Relaxed structures from a DFT study of interstitial F at the coincidence interface of Si-terminated CoSi2(111) with Ru(0001)

They can include metastable forms and reference structures, such as a clean host or a free molecule. Learned potentials proposed many of the starting structures, and made any amorphous part.

A periodic cell (Co35FRu52Si70), relaxed in r2SCAN with the first 34 atoms held:
158
Lattice="9.3964 3.255 0 -7.5171 6.51 0 5.6379 -1.085 23.7908" pbc="T T T"
Ru 3.912 2.855 18.976
Ru 2.38 4.944 18.976
Ru 4.955 5.226 18.976
Ru 8.289 0.727 19.127
Ru 1.214 2.445 19.085
Ru 6.659 3.095 19.085
Ru 12.126 3.571 19.127
Ru 7.745 5.472 19.127
Ru 3.374 7.486 19.085
Ru 5.478 0.576 19.239
Ru -0.377 4.727 19.239
Ru 6.146 7.722 19.239
Ru 9.387 3.257 19.702
Si 7.393 1.989 21.032
Si 11.482 2.164 21.032
Si -1.889 5.427 21.043
Si 9.285 5.617 21.032
Si 3.792 1.95 21.06
Si 1.656 5.5 21.06
Si 5.798 5.575 21.06
Co 3.749 4.342 21.362
Co 9.461 1.158 21.522
Co 7.531 4.242 21.522
Co 11.167 4.371 21.522
Co 5.596 1.034 21.928
Co -0.04 4.396 21.928
Co 5.69 7.596 21.928
Si 1.897 3.27 22.482
Si 5.603 3.274 22.482
Si 9.387 3.257 22.494
Si 3.747 6.482 22.482
Si 7.528 0.05 22.628
Si 13.093 3.25 22.628
Si 7.539 6.47 22.628
Si -1.889 5.419 0.115
Si 3.769 2.175 0.162
Si 1.869 5.394 0.163
Si 5.606 5.428 0.162
Si -0.015 2.161 0.358
Si -5.647 5.419 0.358
Si -0.009 8.67 0.357
Co -3.724 4.317 0.958
Co 3.747 4.328 0.95
Co -0.025 4.375 0.962
Co -1.921 7.553 0.96
Co 1.908 1.101 1.065
Co 7.462 4.351 1.066
Co 1.87 7.537 1.065
Si 5.593 3.219 1.765
Si 9.383 3.243 1.795
Si -1.877 3.267 1.792
Si 1.862 3.282 1.761
Si -3.754 6.47 1.782
Si -0.04 6.498 1.792
Si 3.783 6.479 1.754
Si 1.876 1.059 3.34
Si -3.764 4.312 3.28
Si -0.013 4.324 3.285
Si 3.748 4.313 3.268
Si 7.502 4.327 3.341
Si -1.894 7.573 3.282
Si 1.858 7.566 3.341
Co 1.873 3.235 4.046
Co 3.749 6.47 4.032
Co -1.892 3.245 4.081
Co 5.615 3.232 4.052
Co 9.381 3.232 4.068
Co -3.754 6.476 4.063
Co -0.029 6.479 4.081
Si 3.748 2.139 4.825
Si 7.494 2.145 4.8
Si -0.01 2.151 4.8
Si 1.866 5.393 4.819
Si 5.62 5.397 4.831
Si 3.752 8.641 4.774
Si -1.895 5.396 4.867
Si 1.902 3.214 6.336
Si 5.603 3.243 6.343
Si 9.38 3.22 6.334
Si 3.73 6.433 6.324
Si -3.74 6.474 6.342
Si -1.923 3.235 6.358
Si -0.026 6.447 6.357
Co 3.795 8.606 7.037
Co 3.776 2.128 7.136
Co 7.458 2.108 7.085
Co -0.016 2.18 7.085
Co 1.858 5.351 7.128
Co 5.587 5.405 7.149
Co -1.899 5.384 7.202
Si 1.863 1.05 7.769
Si 7.495 4.306 7.776
Si 1.874 7.558 7.761
Si 5.595 1.018 7.974
Si -0.033 4.323 7.952
Si 3.743 4.277 7.996
Si 5.655 7.525 7.993
Si 3.824 8.658 9.217
Si 7.397 2.056 9.32
Si -0.026 2.232 9.326
Si 1.752 5.397 9.347
Si 3.748 2.051 9.403
Si 5.688 5.326 9.412
Si -1.886 5.379 9.469
Co 1.768 1.006 10.004
Co 7.617 4.211 10
Co 1.851 7.726 9.979
Co 3.818 4.025 10.34
Co 5.769 7.512 10.445
Co 5.565 0.949 10.462
Co -0.029 4.424 10.465
Si 3.529 -0.017 10.938
Si 1.697 3.026 10.928
Si 5.901 3.144 10.944
Si 9.384 3.281 11.045
Si 7.614 6.224 10.984
Si 0.15 6.689 10.976
F 3.492 5.743 11.116
Si 3.634 7.457 11.237
Ru -1.868 5.432 12.319
Ru 7.831 3.988 12.731
Ru 1.369 0.995 12.758
Ru 1.96 8.14 12.784
Ru 4.11 1.198 12.909
Ru 6.721 1.44 12.868
Ru -0.248 3.227 12.87
Ru 0.831 5.589 12.94
Ru 6.275 6.249 12.938
Ru 4.858 8.458 12.924
Ru 2.534 3.461 13.02
Ru 5.117 3.76 13.01
Ru 3.572 5.883 13.173
Ru 1.123 2.46 14.948
Ru 6.696 3.018 14.936
Ru 9.376 3.281 14.894
Ru 7.799 5.526 14.929
Ru 0.69 7.265 14.944
Ru 2.733 0.274 14.953
Ru 5.504 0.458 14.955
Ru 3.924 2.716 15.026
Ru -0.502 4.77 14.97
Ru 3.425 7.613 14.993
Ru 6.253 7.805 15.007
Ru 2.226 4.998 15.063
Ru 5.107 5.307 15.052
Ru 2.416 3.368 16.977
Ru 5.254 3.668 16.973
Ru 7.984 3.929 17.041
Ru 3.577 5.988 16.979
Ru 4.075 1.129 17.059
Ru 6.788 1.429 17.084
Ru 9.494 1.737 17.063
Ru -0.302 3.167 17.087
Ru 10.641 4.14 17.065
Ru -1.886 5.438 17.138
Ru 0.789 5.674 17.068
Ru 6.384 6.237 17.071
Ru 4.763 8.451 17.098

A periodic cell (Co35FRu52Si70), relaxed in r2SCAN with the first 34 atoms held:
158
Lattice="9.3964 3.255 0 -7.5171 6.51 0 5.6379 -1.085 23.7908" pbc="T T T"
Ru 3.912 2.855 18.976
Ru 2.38 4.944 18.976
Ru 4.955 5.226 18.976
Ru 8.289 0.727 19.127
Ru 1.214 2.445 19.085
Ru 6.659 3.095 19.085
Ru 12.126 3.571 19.127
Ru 7.745 5.472 19.127
Ru 3.374 7.486 19.085
Ru 5.478 0.576 19.239
Ru -0.377 4.727 19.239
Ru 6.146 7.722 19.239
Ru 9.387 3.257 19.702
Si 7.393 1.989 21.032
Si 11.482 2.164 21.032
Si -1.889 5.427 21.043
Si 9.285 5.617 21.032
Si 3.792 1.95 21.06
Si 1.656 5.5 21.06
Si 5.798 5.575 21.06
Co 3.749 4.342 21.362
Co 9.461 1.158 21.522
Co 7.531 4.242 21.522
Co 11.167 4.371 21.522
Co 5.596 1.034 21.928
Co -0.04 4.396 21.928
Co 5.69 7.596 21.928
Si 1.897 3.27 22.482
Si 5.603 3.274 22.482
Si 9.387 3.257 22.494
Si 3.747 6.482 22.482
Si 7.528 0.05 22.628
Si 13.093 3.25 22.628
Si 7.539 6.47 22.628
Si -1.903 5.427 0.12
Si 3.757 2.181 0.166
Si 1.856 5.402 0.165
Si 5.593 5.438 0.164
Si -0.031 2.173 0.36
Si -5.667 5.431 0.36
Si -0.027 8.678 0.358
Co -3.745 4.33 0.963
Co 3.731 4.335 0.952
Co -0.04 4.386 0.969
Co -1.935 7.563 0.968
Co 1.888 1.113 1.065
Co 7.444 4.363 1.069
Co 1.849 7.547 1.065
Si 5.576 3.231 1.774
Si -1.897 3.28 1.796
Si 1.843 3.292 1.773
Si 9.36 3.256 1.794
Si -3.773 6.487 1.79
Si -0.059 6.509 1.807
Si 3.762 6.488 1.758
Si 1.839 1.097 3.332
Si -3.796 4.333 3.283
Si -0.05 4.342 3.296
Si 3.71 4.327 3.269
Si 7.453 4.353 3.342
Si -1.921 7.598 3.292
Si 1.81 7.579 3.334
Co 3.705 6.478 4.042
Co -1.937 3.266 4.091
Co 1.839 3.262 4.068
Co 5.574 3.259 4.067
Co 9.333 3.257 4.068
Co -3.784 6.515 4.079
Co -0.059 6.494 4.107
Si 3.716 8.663 4.656
Si -0.046 2.181 4.805
Si 7.442 2.162 4.815
Si 3.711 2.182 4.863
Si -1.93 5.427 4.88
Si 1.817 5.408 4.864
Si 5.573 5.419 4.858
Si 9.201 3.312 6.331
Si 3.626 6.476 6.329
Si -1.937 3.248 6.358
Si 1.843 3.26 6.355
Si 5.541 3.295 6.36
Si -0.07 6.452 6.39
Si -3.811 6.576 6.357
Co 3.583 8.73 6.875
Co 7.351 2.127 7.11
Co -0.086 2.236 7.102
Co 3.732 2.204 7.223
Co -1.949 5.41 7.236
Co 1.834 5.363 7.227
Co 5.52 5.454 7.215
Si 5.522 7.619 7.443
Si 1.802 1.119 7.751
Si 7.427 4.335 7.842
Si 1.77 7.573 7.761
Si -0.053 4.359 8.026
Si 5.522 1.035 8.052
Si 3.712 4.337 8.091
F 5.022 8.137 9.081
Si 3.34 8.892 9.114
Si -0.083 2.209 9.345
Si 7.423 2.06 9.358
Si 3.711 2.177 9.516
Si -1.817 5.374 9.541
Si 1.882 5.372 9.525
Si 5.611 5.37 9.544
Co 1.75 1.075 10.013
Co 1.866 7.61 10.039
Co 7.53 4.205 10.059
Co 5.478 0.949 10.499
Co -0.027 4.403 10.517
Co 3.738 4.319 10.643
Co 5.861 7.467 10.715
Si 5.805 3.132 10.934
Si 1.697 3.059 10.956
Si 9.373 3.229 10.997
Si 7.657 6.189 11.026
Si 0.06 6.658 10.968
Si 3.671 6.768 11
Si 3.387 0.073 11.106
Ru -1.853 5.44 12.438
Ru 1.389 0.97 12.734
Ru 7.874 3.974 12.755
Ru 2.033 8.085 12.762
Ru 6.743 1.44 12.879
Ru -0.223 3.212 12.891
Ru 0.86 5.594 12.924
Ru 4.773 8.35 12.904
Ru 4.167 1.235 12.953
Ru 2.558 3.46 13.028
Ru 5.141 3.746 13.026
Ru 6.304 6.252 12.966
Ru 3.6 5.816 13.051
Ru 2.756 0.248 14.936
Ru 1.138 2.443 14.947
Ru 6.721 3.011 14.948
Ru 9.402 3.259 14.868
Ru 7.821 5.516 14.944
Ru 0.716 7.264 14.927
Ru 5.525 0.455 14.973
Ru 3.93 2.72 15.043
Ru -0.481 4.766 14.962
Ru 2.246 5.01 15.046
Ru 5.098 5.306 15.048
Ru 3.43 7.566 14.962
Ru 6.247 7.816 14.99
Ru 9.509 1.725 17.05
Ru 2.416 3.373 16.976
Ru 5.266 3.671 16.975
Ru 8.005 3.919 17.047
Ru 10.663 4.129 17.045
Ru 3.58 5.982 16.975
Ru 4.079 1.123 17.062
Ru 6.8 1.426 17.084
Ru -0.293 3.166 17.085
Ru -1.88 5.43 17.142
Ru 0.797 5.676 17.063
Ru 6.384 6.239 17.065
Ru 4.758 8.442 17.088

A periodic cell (Co35FRu52Si70), relaxed in r2SCAN with the first 34 atoms held:
158
Lattice="9.3964 3.255 0 -7.5171 6.51 0 5.6379 -1.085 23.7908" pbc="T T T"
Ru 3.912 2.855 18.976
Ru 2.38 4.944 18.976
Ru 4.955 5.226 18.976
Ru 8.289 0.727 19.127
Ru 1.214 2.445 19.085
Ru 6.659 3.095 19.085
Ru 12.126 3.571 19.127
Ru 7.745 5.472 19.127
Ru 3.374 7.486 19.085
Ru 5.478 0.576 19.239
Ru -0.377 4.727 19.239
Ru 6.146 7.722 19.239
Ru 9.387 3.257 19.702
Si 7.393 1.989 21.032
Si 11.482 2.164 21.032
Si -1.889 5.427 21.043
Si 9.285 5.617 21.032
Si 3.792 1.95 21.06
Si 1.656 5.5 21.06
Si 5.798 5.575 21.06
Co 3.749 4.342 21.362
Co 9.461 1.158 21.522
Co 7.531 4.242 21.522
Co 11.167 4.371 21.522
Co 5.596 1.034 21.928
Co -0.04 4.396 21.928
Co 5.69 7.596 21.928
Si 1.897 3.27 22.482
Si 5.603 3.274 22.482
Si 9.387 3.257 22.494
Si 3.747 6.482 22.482
Si 7.528 0.05 22.628
Si 13.093 3.25 22.628
Si 7.539 6.47 22.628
Si -1.889 5.421 0.115
Si 3.773 2.179 0.164
Si 1.872 5.397 0.166
Si 5.608 5.431 0.166
Si -0.01 2.163 0.358
Si -5.644 5.424 0.359
Si -0.005 8.67 0.359
Co -3.724 4.321 0.96
Co 3.75 4.333 0.955
Co -0.022 4.378 0.959
Co -1.918 7.554 0.964
Co 1.912 1.106 1.069
Co 7.467 4.349 1.065
Co 1.875 7.542 1.067
Si 5.597 3.222 1.772
Si 9.389 3.245 1.802
Si -1.874 3.267 1.774
Si 1.864 3.287 1.769
Si -3.752 6.474 1.787
Si -0.035 6.5 1.789
Si 3.785 6.484 1.77
Si 1.873 1.073 3.345
Si -3.766 4.324 3.28
Si -0.004 4.32 3.28
Si 3.754 4.325 3.272
Si 7.505 4.308 3.337
Si -1.885 7.581 3.29
Si 1.876 7.573 3.344
Co -1.893 3.22 4.052
Co 5.615 3.237 4.064
Co 9.39 3.233 4.082
Co 1.885 3.251 4.061
Co -3.763 6.5 4.076
Co -0.003 6.482 4.075
Co 3.757 6.483 4.06
Si 7.507 2.145 4.809
Si 0.002 2.154 4.798
Si -1.887 5.388 4.763
Si 5.615 5.405 4.845
Si 3.752 8.652 4.808
Si 3.745 2.158 4.862
Si 1.887 5.403 4.853
Si -1.929 3.145 6.314
Si 5.618 3.3 6.337
Si -3.758 6.47 6.343
Si 3.742 6.478 6.348
Si 1.913 3.242 6.353
Si 9.399 3.236 6.358
Si 0.036 6.423 6.35
Co -1.861 5.264 7.028
Co 7.479 2.117 7.109
Co 0.001 2.197 7.086
Co 3.795 8.649 7.102
Co 3.786 2.186 7.226
Co 1.906 5.381 7.201
Co 5.579 5.404 7.208
Si 5.633 1.06 7.494
Si 1.873 1.07 7.815
Si 7.519 4.32 7.818
Si 1.887 7.587 7.834
Si 0.051 4.34 7.935
Si 5.618 7.553 7.924
Si 3.746 4.339 8.059
F -2.126 6.723 9.128
Si -0.034 2.223 9.333
Si -1.873 4.963 9.332
Si 7.51 2.185 9.368
Si 3.824 8.705 9.35
Si 5.583 5.442 9.506
Si 1.884 5.45 9.495
Si 3.71 2.315 9.564
Co 1.801 1.106 10.038
Co 7.549 4.332 10.044
Co 1.904 7.679 10.061
Co -0.046 4.498 10.461
Co 5.744 7.601 10.482
Co 3.715 4.408 10.641
Co 5.488 1.169 10.779
Si 1.672 3.124 10.945
Si 5.84 3.302 10.924
Si 9.376 3.283 10.945
Si 3.704 6.776 10.949
Si 7.628 6.295 11.03
Si 0.105 6.763 11.029
Si 3.416 0.043 11.113
Ru -1.893 5.453 12.362
Ru 1.371 0.967 12.739
Ru 2.004 8.114 12.746
Ru 7.864 3.974 12.751
Ru 6.72 1.48 12.941
Ru -0.235 3.236 12.877
Ru 0.849 5.587 12.926
Ru 6.274 6.257 12.933
Ru 4.752 8.339 12.903
Ru 4.131 1.23 12.997
Ru 2.543 3.467 13.026
Ru 5.117 3.751 13.039
Ru 3.582 5.845 13.029
Ru 2.731 0.241 14.946
Ru 1.121 2.447 14.944
Ru 9.387 3.265 14.868
Ru 7.805 5.529 14.924
Ru 0.713 7.266 14.941
Ru 5.513 0.457 14.997
Ru 6.706 3.035 14.962
Ru -0.496 4.773 14.967
Ru 2.247 5.016 15.039
Ru 5.079 5.316 15.043
Ru 3.408 7.572 14.956
Ru 6.243 7.817 14.975
Ru 3.913 2.724 15.056
Ru 2.405 3.378 16.975
Ru 5.256 3.679 16.979
Ru 7.999 3.929 17.048
Ru 10.653 4.132 17.047
Ru 3.574 5.988 16.975
Ru 4.07 1.124 17.067
Ru 6.796 1.431 17.087
Ru 9.504 1.732 17.052
Ru -0.302 3.169 17.082
Ru -1.887 5.426 17.144
Ru 0.794 5.676 17.062
Ru 6.377 6.24 17.061
Ru 4.754 8.44 17.087

A periodic cell (Co35FRu52Si70), relaxed in r2SCAN with the first 34 atoms held:
158
Lattice="9.3964 3.255 0 -7.5171 6.51 0 5.6379 -1.085 23.7908" pbc="T T T"
Ru 3.912 2.855 18.976
Ru 2.38 4.944 18.976
Ru 4.955 5.226 18.976
Ru 8.289 0.727 19.127
Ru 1.214 2.445 19.085
Ru 6.659 3.095 19.085
Ru 12.126 3.571 19.127
Ru 7.745 5.472 19.127
Ru 3.374 7.486 19.085
Ru 5.478 0.576 19.239
Ru -0.377 4.727 19.239
Ru 6.146 7.722 19.239
Ru 9.387 3.257 19.702
Si 7.393 1.989 21.032
Si 11.482 2.164 21.032
Si -1.889 5.427 21.043
Si 9.285 5.617 21.032
Si 3.792 1.95 21.06
Si 1.656 5.5 21.06
Si 5.798 5.575 21.06
Co 3.749 4.342 21.362
Co 9.461 1.158 21.522
Co 7.531 4.242 21.522
Co 11.167 4.371 21.522
Co 5.596 1.034 21.928
Co -0.04 4.396 21.928
Co 5.69 7.596 21.928
Si 1.897 3.27 22.482
Si 5.603 3.274 22.482
Si 9.387 3.257 22.494
Si 3.747 6.482 22.482
Si 7.528 0.05 22.628
Si 13.093 3.25 22.628
Si 7.539 6.47 22.628
Si -1.882 5.409 0.116
Si 3.778 2.168 0.165
Si 1.877 5.386 0.163
Si 5.612 5.424 0.165
Si -0.003 2.15 0.359
Si -5.635 5.408 0.359
Si 0.001 8.656 0.358
Co -3.715 4.31 0.965
Co 3.754 4.322 0.953
Co -0.013 4.362 0.963
Co -1.911 7.539 0.962
Co 1.922 1.092 1.067
Co 7.471 4.338 1.063
Co 1.883 7.523 1.066
Si 5.603 3.205 1.76
Si 9.398 3.229 1.788
Si -1.865 3.254 1.787
Si 1.877 3.271 1.772
Si -3.744 6.461 1.797
Si -0.026 6.482 1.794
Si 3.795 6.469 1.778
Si 1.903 1.043 3.341
Si -3.744 4.297 3.289
Si 0.015 4.297 3.287
Si 3.768 4.301 3.273
Si 7.526 4.297 3.335
Si -1.87 7.543 3.287
Si 1.896 7.534 3.339
Co 5.631 3.209 4.041
Co -1.871 3.215 4.072
Co 1.905 3.219 4.065
Co 9.415 3.199 4.053
Co 0.014 6.447 4.085
Co -3.736 6.463 4.087
Co 3.78 6.452 4.073
Si 0.018 2.121 4.772
Si 7.52 2.12 4.762
Si -1.867 5.367 4.84
Si 5.655 5.366 4.846
Si 3.779 8.625 4.805
Si 3.774 2.124 4.863
Si 1.902 5.364 4.869
Si 5.647 3.197 6.324
Si 9.428 3.156 6.312
Si -1.858 3.185 6.352
Si 1.927 3.188 6.362
Si 0.026 6.358 6.363
Si 3.784 6.404 6.35
Si -3.713 6.471 6.358
Co 7.482 2.022 7.025
Co 0.026 2.078 7.037
Co 3.838 8.579 7.102
Co 3.819 2.124 7.212
Co -1.869 5.349 7.15
Co 1.92 5.308 7.231
Co 5.643 5.343 7.177
Si 1.887 7.542 7.726
Si 1.907 1.028 7.783
Si 7.541 4.226 7.75
Si -0.009 4.208 7.934
Si 5.733 7.456 7.946
Si 5.619 0.966 7.971
Si 3.829 4.228 7.993
Si 7.448 1.971 9.235
Si -0.019 2.093 9.28
Si 4.139 8.622 9.316
Si -1.888 5.347 9.405
Si 2.373 5.681 9.352
Si 3.8 2.148 9.523
Si 5.696 5.298 9.47
Co 2.097 8.008 9.927
Co 1.873 0.94 10.014
Co 7.63 4.048 9.956
F 0.926 5.571 10.295
Co -0.317 4.048 10.385
Co 5.69 0.905 10.451
Co 5.858 7.442 10.494
Co 3.808 4.355 10.562
Si 5.877 3.103 10.934
Si 3.683 -0.056 10.96
Si 1.603 2.897 10.998
Si 3.735 6.895 11.016
Si 9.429 3.394 11.136
Si 7.579 5.938 11.054
Si 0.407 7.207 11.21
Ru -1.848 5.414 12.411
Ru 7.813 3.999 12.744
Ru 2.062 8.136 12.742
Ru 1.404 1.008 12.797
Ru 4.111 1.184 12.923
Ru 6.664 1.496 12.939
Ru -0.245 3.242 12.89
Ru 4.813 8.414 12.882
Ru 2.519 3.508 13.001
Ru 5.107 3.767 12.996
Ru 0.832 5.627 12.965
Ru 3.58 5.84 13.017
Ru 6.264 6.267 12.952
Ru 2.747 0.256 14.944
Ru 9.381 3.28 14.898
Ru 7.799 5.531 14.945
Ru 0.704 7.28 14.943
Ru 5.486 0.457 14.992
Ru 1.117 2.476 14.953
Ru 3.916 2.721 15.015
Ru 6.694 3.043 14.96
Ru -0.509 4.783 14.975
Ru 2.238 5.041 15.046
Ru 5.069 5.315 15.032
Ru 3.434 7.584 14.956
Ru 6.228 7.827 14.993
Ru 2.418 3.386 16.967
Ru 5.244 3.676 16.971
Ru 3.577 5.996 16.978
Ru 4.066 1.135 17.063
Ru 6.787 1.435 17.088
Ru 9.506 1.735 17.055
Ru -0.306 3.176 17.093
Ru 7.994 3.932 17.06
Ru 10.659 4.141 17.05
Ru -1.89 5.435 17.147
Ru 0.791 5.676 17.069
Ru 6.371 6.238 17.061
Ru 4.75 8.449 17.093

A periodic cell (Co35FRu52Si70), relaxed in r2SCAN with the first 34 atoms held:
158
Lattice="9.3964 3.255 0 -7.5171 6.51 0 5.6379 -1.085 23.7908" pbc="T T T"
Ru 3.912 2.855 18.976
Ru 2.38 4.944 18.976
Ru 4.955 5.226 18.976
Ru 8.289 0.727 19.127
Ru 1.214 2.445 19.085
Ru 6.659 3.095 19.085
Ru 12.126 3.571 19.127
Ru 7.745 5.472 19.127
Ru 3.374 7.486 19.085
Ru 5.478 0.576 19.239
Ru -0.377 4.727 19.239
Ru 6.146 7.722 19.239
Ru 9.387 3.257 19.702
Si 7.393 1.989 21.032
Si 11.482 2.164 21.032
Si -1.889 5.427 21.043
Si 9.285 5.617 21.032
Si 3.792 1.95 21.06
Si 1.656 5.5 21.06
Si 5.798 5.575 21.06
Co 3.749 4.342 21.362
Co 9.461 1.158 21.522
Co 7.531 4.242 21.522
Co 11.167 4.371 21.522
Co 5.596 1.034 21.928
Co -0.04 4.396 21.928
Co 5.69 7.596 21.928
Si 1.897 3.27 22.482
Si 5.603 3.274 22.482
Si 9.387 3.257 22.494
Si 3.747 6.482 22.482
Si 7.528 0.05 22.628
Si 13.093 3.25 22.628
Si 7.539 6.47 22.628
Si -1.888 5.419 0.118
Si 3.772 2.179 0.165
Si 1.869 5.398 0.165
Si 5.603 5.434 0.162
Si -0.011 2.168 0.358
Si -5.646 5.425 0.361
Si -0.009 8.671 0.358
Co -3.726 4.321 0.964
Co 3.746 4.334 0.953
Co -0.021 4.378 0.968
Co -1.918 7.552 0.963
Co 1.914 1.111 1.068
Co 7.461 4.358 1.06
Co 1.87 7.541 1.065
Si 5.594 3.222 1.755
Si -1.876 3.273 1.793
Si 1.866 3.288 1.787
Si 9.387 3.251 1.778
Si -3.753 6.476 1.791
Si -0.036 6.499 1.806
Si 3.781 6.485 1.776
Si 1.889 1.1 3.343
Si -3.77 4.318 3.287
Si -0.015 4.332 3.29
Si 3.749 4.329 3.267
Si 7.5 4.338 3.332
Si -1.885 7.571 3.286
Si 1.869 7.571 3.338
Co 5.609 3.24 4.036
Co 9.394 3.251 4.039
Co -1.897 3.25 4.083
Co 1.88 3.285 4.092
Co -3.75 6.489 4.077
Co -0.007 6.475 4.107
Co 3.743 6.473 4.073
Si 7.499 2.164 4.746
Si -0.005 2.172 4.782
Si 3.749 2.151 4.842
Si 5.626 5.399 4.848
Si 3.757 8.664 4.764
Si -1.891 5.399 4.867
Si 1.872 5.413 4.92
Si 5.596 3.246 6.319
Si 9.394 3.265 6.288
Si 3.761 6.435 6.349
Si -1.92 3.228 6.364
Si 1.899 3.27 6.383
Si -0.021 6.417 6.379
Si -3.722 6.499 6.357
Co 7.449 2.116 7.002
Co 3.809 8.625 7.031
Co 0 2.184 7.06
Co 3.772 2.16 7.166
Co -1.885 5.377 7.2
Co 5.591 5.38 7.186
Co 1.895 5.41 7.365
Si 1.863 7.667 7.57
Si 1.872 1.039 7.772
Si 7.518 4.281 7.76
Si 5.592 1.02 7.959
Si 3.783 4.25 8.033
Si -0.031 4.296 7.986
Si 5.673 7.515 7.96
Si 7.455 1.979 9.252
Si -0.04 2.117 9.267
Si 3.878 8.53 9.277
Si 3.752 2.068 9.45
Si -1.907 5.317 9.464
Si 5.657 5.263 9.462
Si 1.905 4.989 9.592
Co 1.911 7.157 9.651
Co 1.823 0.929 9.986
Co 7.561 4.13 9.979
Co 5.54 0.932 10.409
Co -0.088 4.224 10.437
Co 5.741 7.446 10.445
Co 3.773 4.097 10.635
Si 3.803 6.387 10.719
Si 0.006 6.471 10.812
Si 3.546 -0.095 10.955
Si 1.672 2.889 10.991
Si 5.93 3.061 10.981
Si 7.577 6.113 10.996
F 9.493 1.885 11.081
Si 9.385 3.621 11.056
Ru -1.878 5.407 12.253
Ru 1.42 1 12.794
Ru 6.778 1.392 12.823
Ru 7.808 4.001 12.755
Ru 4.127 1.199 12.893
Ru -0.245 3.213 12.871
Ru 0.828 5.671 12.88
Ru 6.252 6.261 12.926
Ru 4.755 8.373 12.893
Ru 2.55 3.48 13.013
Ru 5.108 3.758 13.008
Ru 3.573 5.909 12.962
Ru 9.537 1.685 13.106
Ru 2.761 0.25 14.938
Ru 5.514 0.464 14.946
Ru 6.696 2.996 14.934
Ru 7.793 5.529 14.927
Ru 1.118 2.479 14.952
Ru 3.92 2.711 15.013
Ru 9.38 3.333 14.957
Ru -0.492 4.776 14.95
Ru 2.245 5.043 15.009
Ru 5.058 5.319 15.023
Ru 0.665 7.238 14.984
Ru 3.469 7.555 15.014
Ru 6.227 7.829 14.971
Ru 2.419 3.394 16.961
Ru 5.251 3.676 16.961
Ru 3.575 5.971 16.984
Ru 6.373 6.238 17.049
Ru 4.075 1.128 17.058
Ru 6.779 1.425 17.09
Ru 9.504 1.738 17.074
Ru -0.309 3.175 17.088
Ru 7.972 3.941 17.05
Ru 10.669 4.154 17.056
Ru -1.886 5.434 17.124
Ru 0.793 5.662 17.069
Ru 4.768 8.451 17.096
